Computed properties of Y4SbAsS3 (P-6m2)

This crystal was built from Y4As2Se3 (P-6m2; itself a randomly generated crystal) by replacing Se by S, then replacing 50% of the As by Sb in an ordered pattern.

PBEsol: plane-wave DFT (VASP), gave the structure
SevenNet-l3i5: machine-learned potential, relaxed for itself
r2SCAN: meta-GGA DFT (VASP), relaxed for itself

Computing times, on virtual CPUs of a shared server
Method | k-points | One run
PBEsol (VASP) | 4×4×7 | 1.7 min on 1 CPU
r2SCAN (VASP) | 4×4×7 | 2.8 min on 2 CPUs
SevenNet-l3i5 | n/a | under 1 s on 1 CPU
One run is the wall time to compute the 9-atom cell from scratch, at fixed geometry with those k-points, plus any analysis of its bands, orbitals and charges, which differs between methods.

The formation energy's elemental references include the S8 molecule.

data_Y4SbAsS3
_symmetry_space_group_name_H-M 'P-6m2'
_symmetry_Int_Tables_number 187
_cell_length_a 8.211
_cell_length_b 8.211
_cell_length_c 3.894
_cell_angle_alpha 90
_cell_angle_beta 90
_cell_angle_gamma 120
loop_
_atom_site_label
_atom_site_fract_x
_atom_site_fract_y
_atom_site_fract_z
Sb1 0 0 0
As1 0.6667 0.3333 0
S1 0.2008 0.4016 0.5
Y1 0.3387 0.1694 0.5
Y2 0.3333 0.6667 0

At 0 K, PBEsol finds no imaginary vibration at the zone centre, though SevenNet-l3i5 finds it unstable, with imaginary vibration at the zone centre (down to 56i cm⁻¹). Its PBEsol energy of mixing from Y4As2S3 and Y4Sb2S3 in the P-6m2 structure is +14 meV/atom.

Property | Method and value
Formation energy (eV/atom) | PBEsol gives −1.599, SevenNet-l3i5 gives −1.505
Volume per atom (Å³) | PBEsol gives 25.26, SevenNet-l3i5 gives 26.72, r2SCAN gives 26.29
Bulk modulus (GPa) | PBEsol gives 67, SevenNet-l3i5 gives 60, r2SCAN gives 67
Shear modulus (GPa) | PBEsol gives 33, SevenNet-l3i5 gives 18, r2SCAN gives 36

It has no band gap in PBEsol.